Relaxed point defects in TbNO4 (Aem2)

Each is one defect in a periodic cell, named by the atoms that it adds and removes. Nearby atoms may have rearranged, and its site needn't be the most stable one. Unless it was free, the lattice is the bulk crystal's, which may come from another functional.

One interstitial O atom (N16O65Tb16, charge -1, atomic moments summing to 0.9 μB), loosely relaxed in r2SCAN+rVV10:
97
Lattice="-9.4907 0 5.5685 9.4907 0 5.5685 0 10.9168 5.5685" pbc="T T T"
Tb -1.159 1.361 2.727
O -0.02 5.428 4.028
O 0.014 0.019 4.071
O -0.022 2.738 4.084
O 6.724 0.212 4.45
O -2.754 2.458 4.423
O 2.702 2.996 4.417
O 2.703 5.162 4.391
O -2.68 0.293 4.485
N 6.163 1.315 4.814
N -3.31 1.371 4.84
N 3.294 4.087 4.796
O 5.137 1.365 5.442
O 4.304 4.092 5.448
O -4.324 1.348 5.489
Tb 1.122 1.378 5.52
O -5.152 4.086 5.501
Tb -1.129 4.16 5.547
Tb 1.065 6.78 5.5
Tb -1.189 9.39 5.506
O -1.278 7.123 5.967
O -0.034 2.677 6.868
O 0.173 5.31 6.909
O 0.184 8.242 6.918
O -0.064 10.877 6.864
O 6.751 5.187 7.149
O -6.798 0.288 7.223
O 2.726 0.313 7.218
O -6.785 2.452 7.217
O 2.723 2.478 7.2
O -2.744 2.955 7.219
O 6.767 3.023 7.195
O -2.701 5.119 7.225
O -6.778 5.73 7.199
O 2.76 5.763 7.179
O 2.761 7.927 7.194
O -2.677 8.732 7.329
O -2.891 10.889 7.315
N -6.196 1.374 7.606
N 3.307 1.395 7.615
N -3.311 4.043 7.618
N 6.168 4.11 7.565
N -6.183 6.816 7.578
N 3.336 6.842 7.591
N -3.37 9.762 7.702
O 5.121 9.574 8.143
O 5.159 4.114 8.219
O -5.162 6.824 8.214
Tb -1.143 6.803 8.22
Tb -1.144 1.32 8.299
O -5.181 1.366 8.251
O 4.296 1.41 8.297
Tb 1.185 4.032 8.33
Tb -8.372 4.081 8.287
O -4.32 4.066 8.274
O 4.322 6.838 8.286
Tb 1.184 9.592 8.339
O -4.392 9.654 8.335
O 0.01 5.433 9.631
O 0.015 8.185 9.621
O 0.002 2.689 9.653
O 6.593 7.919 9.739
O 6.717 5.751 9.887
O -2.695 7.861 9.945
O -2.693 2.38 9.992
O 2.725 5.123 10
O -2.714 5.697 9.957
O -6.759 8.443 9.968
O 2.731 8.478 10.016
O -6.809 10.61 10.003
O 2.749 10.646 10.026
O 2.75 2.955 10.056
N -3.3 6.787 10.34
N 6.127 6.838 10.273
N 3.328 4.053 10.418
N -6.196 9.526 10.38
N 3.329 9.554 10.418
O -4.316 6.8 10.983
O -5.189 9.544 11.037
Tb 1.087 1.291 11.086
Tb -1.141 4.08 11.059
Tb 1.119 6.804 11.058
O 5.21 6.838 11.052
Tb -1.131 9.533 11.053
O 4.33 9.544 11.083
O -0.014 2.706 12.428
O -0.01 5.437 12.407
O -0.02 8.165 12.391
O 0.013 10.885 12.406
O -2.764 8.495 12.663
O 2.706 7.896 12.759
O -2.695 10.655 12.788
N -3.336 9.57 13.098
Tb 1.148 9.545 13.84
Tb -1.159 6.818 13.859
O 0.035 8.194 15.118
O -0.025 10.877 15.201

O in place of one Tb atom (N16O65Tb15, charge +1, atomic moments summing to 1.7 μB), loosely relaxed in r2SCAN+rVV10:
96
Lattice="-9.4907 0 5.5685 9.4907 0 5.5685 0 10.9168 5.5685" pbc="T T T"
O -0.07 0.273 1.113
O 2.595 0.327 1.877
Tb -1.349 1.363 2.947
O -0.013 2.748 3.973
O 0.085 5.488 4.055
O 6.694 0.282 4.446
O 2.793 5.171 4.396
O -2.769 0.28 4.528
O -2.769 2.45 4.525
O 2.726 3.013 4.533
N 3.369 4.094 4.84
N -3.378 1.366 4.93
N 6.189 1.364 4.934
O 4.402 4.098 5.449
Tb 1.175 1.365 5.482
O -5.226 4.128 5.484
Tb -1.104 4.147 5.496
Tb 1.187 6.887 5.489
O -4.382 1.366 5.57
O 5.323 1.367 5.777
O -8.991 1.359 6.091
O 0.024 2.743 6.772
O 0.034 5.531 6.834
O 0.014 8.38 6.812
O -2.699 5.235 7.147
O 6.669 5.292 7.108
O 2.79 5.655 7.137
O -2.823 8.345 7.115
O 2.724 0.279 7.226
O 2.725 2.439 7.226
O -2.683 3.073 7.192
O -6.816 5.825 7.246
O 7.063 3.169 7.304
O 2.666 7.812 7.253
O -2.442 10.468 7.31
O -6.802 2.499 7.436
N -3.288 4.156 7.566
N 6.256 4.171 7.582
N 3.335 6.738 7.574
N -6.154 6.9 7.575
N -3.242 9.463 7.592
N -6.233 1.389 7.719
N 3.295 1.359 7.656
O -5.124 1.343 8.217
Tb -1.217 1.363 8.208
O 5.241 4.022 8.2
O -4.29 4.161 8.227
O 4.358 6.77 8.199
O -5.134 6.867 8.205
Tb -1.096 6.873 8.237
O 5.198 9.473 8.223
O -4.255 9.604 8.216
Tb -8.21 4.132 8.338
Tb 1.187 4.066 8.266
Tb 1.282 9.518 8.336
O 4.269 1.358 8.359
O -0.192 2.822 9.481
O -0.014 10.892 9.545
O -0.007 5.46 9.581
O 0.086 8.16 9.622
O 6.788 5.683 9.917
O -2.686 5.794 9.902
O 6.803 7.845 9.899
O -2.696 7.958 9.92
O -2.788 2.444 10.017
O 2.688 3.079 9.953
O 2.707 5.25 9.965
O -6.784 8.397 9.973
O 2.794 8.473 9.966
O -6.817 10.568 9.961
O 2.73 10.632 10.095
N 6.188 6.767 10.295
N -3.299 6.874 10.296
N 3.274 4.125 10.361
N -6.232 9.526 10.378
N 3.37 9.551 10.409
Tb -1.223 4.155 10.92
O 5.171 6.785 10.925
O -4.319 6.862 10.921
Tb 8.256 9.487 10.915
O 4.4 9.548 11.023
Tb 1.192 6.756 11.059
O -5.254 9.529 11.089
Tb -1.106 9.499 11.065
O -0.017 2.459 12.265
O 0.023 10.899 12.34
O 0.016 5.265 12.38
O 0.028 8.115 12.397
O 2.791 7.984 12.71
O -2.697 8.404 12.713
O -2.687 10.566 12.762
N -3.289 9.482 13.133
Tb -1.097 6.766 13.808
Tb 1.187 9.569 13.835
O -0.197 10.812 15.044
O -0.01 8.179 15.151

N in place of one O atom (N17O63Tb16, charge +4, atomic moments summing to 0.8 μB), loosely relaxed in r2SCAN+rVV10:
96
Lattice="-9.4907 0 5.5685 9.4907 0 5.5685 0 10.9168 5.5685" pbc="T T T"
O 2.549 0.321 1.725
Tb -1.47 1.64 2.704
Tb 1.126 3.97 2.693
O 0.008 5.353 4.038
O -0.054 2.56 4.09
O 6.659 0.311 4.289
O 2.762 5.203 4.312
O -2.887 2.5 4.42
O 2.686 3.044 4.394
O -2.403 0.374 4.531
N 6.127 1.411 4.736
N 3.353 4.119 4.709
N -3.242 1.341 4.872
O 4.402 4.099 5.278
Tb 1.24 6.729 5.294
O 5.133 1.431 5.406
O -5.149 4.055 5.414
O -4.235 1.141 5.503
Tb -1.146 4.154 5.551
Tb 1.282 1.543 5.662
O -0.013 0.028 6.65
O 0.424 9.249 6.621
O 0.001 5.771 6.829
O 0.068 2.869 6.879
N 0.025 10.543 6.89
O -6.759 2.469 7.114
O -2.757 2.937 7.15
O 6.699 3.151 7.123
O 2.906 5.465 7.106
O -2.691 10.715 7.085
O 2.866 2.538 7.211
O 6.65 5.312 7.184
O -6.748 5.706 7.206
O 2.48 7.587 7.225
O -2.365 8.564 7.208
O -2.578 5.09 7.292
O 2.564 0.411 7.44
N 3.3 6.587 7.55
N -6.265 1.387 7.617
N -3.296 4.037 7.579
N 6.084 4.225 7.565
N -6.189 6.8 7.613
N -3.06 9.602 7.628
N 3.336 1.426 7.692
Tb -1.172 1.411 8.214
O -4.342 4.086 8.155
O 5.103 4.162 8.244
O -5.149 6.848 8.208
O 4.289 6.791 8.191
O 5.076 9.544 8.209
O -0.04 10.746 8.227
O 4.375 1.338 8.283
O -5.287 1.354 8.311
Tb 1.171 4.177 8.326
Tb -1.19 6.792 8.439
O -3.954 9.51 8.419
Tb 1.779 9.307 8.513
O -0.004 2.738 9.593
O 0.173 8.271 9.624
O -0.015 5.471 9.681
O 9.401 8.117 9.664
O -2.718 2.466 9.931
O 6.63 7.885 9.91
O 2.665 3.064 9.956
O 2.761 5.231 9.994
O -2.777 5.694 9.969
O 6.786 5.728 10.042
O -6.829 8.461 9.96
O -2.659 7.848 10.081
O -6.84 10.619 10.053
O 3.085 8.415 10.235
O 2.603 10.547 10.325
N 3.323 4.119 10.361
N -3.35 6.78 10.382
N 6.158 6.79 10.433
N -6.295 9.527 10.47
N 3.398 9.565 10.736
Tb 8.067 9.551 10.725
Tb 1.184 1.419 10.943
O -4.399 6.821 10.95
Tb -1.192 4.061 11.036
Tb 1.156 6.76 11.174
O 5.233 6.78 11.194
Tb -1.241 9.417 11.182
O -5.38 9.491 11.25
O 4.318 9.746 11.473
O -0.085 2.562 12.365
O -0.019 5.354 12.431
O -0.069 8.135 12.465
O -2.833 8.391 12.764
O -2.691 10.544 12.834
O 2.621 7.867 12.858
N -3.379 9.495 13.168
Tb -1.202 6.726 13.846
Tb 1.119 9.533 13.857
O -0.087 10.912 15.15

N in place of one O atom (N17O63Tb16, charge +2, atomic moments summing to 0.8 μB), loosely relaxed in r2SCAN+rVV10:
96
Lattice="-9.4907 0 5.5685 9.4907 0 5.5685 0 10.9168 5.5685" pbc="T T T"
N -0.019 0.425 1.248
Tb 1.243 4.173 2.864
Tb -1.428 1.32 2.968
O -0.062 2.753 3.987
O 0.021 5.505 4.088
O 6.814 0.321 4.431
O 2.702 3.037 4.499
O 2.746 5.204 4.457
O -2.894 0.237 4.562
O -2.811 2.407 4.607
N 6.239 1.398 4.863
N 3.329 4.114 4.867
N -3.447 1.335 4.982
Tb 1.125 1.36 5.501
Tb -1.173 4.144 5.523
O 4.344 4.102 5.5
O -5.196 4.16 5.527
Tb 1.134 6.905 5.528
O -4.454 1.363 5.629
O 5.291 1.394 5.601
O 9.2 1.778 6.631
O -0.002 2.764 6.816
O -0.028 5.542 6.835
O -0.011 8.408 6.826
O -6.784 0.3 7.112
O 6.689 5.307 7.107
O -2.804 8.387 7.108
O 2.725 0.294 7.156
O -7.029 2.462 7.172
O 2.708 2.456 7.203
O -2.754 5.224 7.167
O -6.856 5.832 7.246
O 2.718 5.767 7.187
O 2.668 7.932 7.237
O -2.623 10.54 7.236
O -2.681 3.064 7.267
O 7.058 3.18 7.296
N -6.332 1.418 7.572
N 3.32 1.372 7.559
N -3.317 4.142 7.605
N 6.275 4.189 7.594
N -6.176 6.895 7.575
N 3.294 6.854 7.599
N -3.314 9.482 7.562
O 4.344 1.365 8.193
O -4.332 4.135 8.248
O 5.275 4.059 8.244
Tb 1.164 4.156 8.237
O -5.157 6.849 8.203
O 4.309 6.86 8.238
O -4.32 9.54 8.212
O 5.15 9.618 8.242
Tb -1.128 1.38 8.268
O -5.363 1.515 8.27
Tb -1.166 6.886 8.257
Tb 1.142 9.577 8.382
O 0.071 2.766 9.617
O -0.031 5.484 9.584
O 0.004 8.184 9.631
O -0.095 10.907 9.677
O -6.691 10.555 9.849
O 2.837 3.046 9.887
O -2.709 5.775 9.916
O 6.797 7.882 9.925
O -2.706 2.482 9.982
O 2.706 5.201 9.984
O 6.738 5.716 9.951
O -2.744 7.94 9.961
O -6.763 8.398 9.968
O 2.675 8.543 9.985
O 2.718 10.708 9.956
N -3.331 6.847 10.329
N 6.159 6.817 10.32
N -6.149 9.472 10.333
N 3.309 9.617 10.35
N 3.338 4.138 10.37
Tb 1.391 1.325 10.743
Tb -1.213 4.136 10.903
O 5.135 6.854 10.937
Tb 8.286 9.548 10.95
O -4.346 6.815 10.961
Tb 1.148 6.761 11.048
O -5.176 9.486 11.031
O 4.336 9.61 10.964
Tb -1.158 9.504 11.12
O 0.037 5.156 12.384
O -0.025 8.056 12.409
O 0.011 10.89 12.419
O 2.78 7.988 12.71
O -2.756 8.49 12.775
O -2.673 10.653 12.826
N -3.319 9.585 13.182
Tb 1.163 9.508 13.786
Tb -1.163 6.778 13.853
O -0.027 8.204 15.165
O 0.05 10.914 15.153
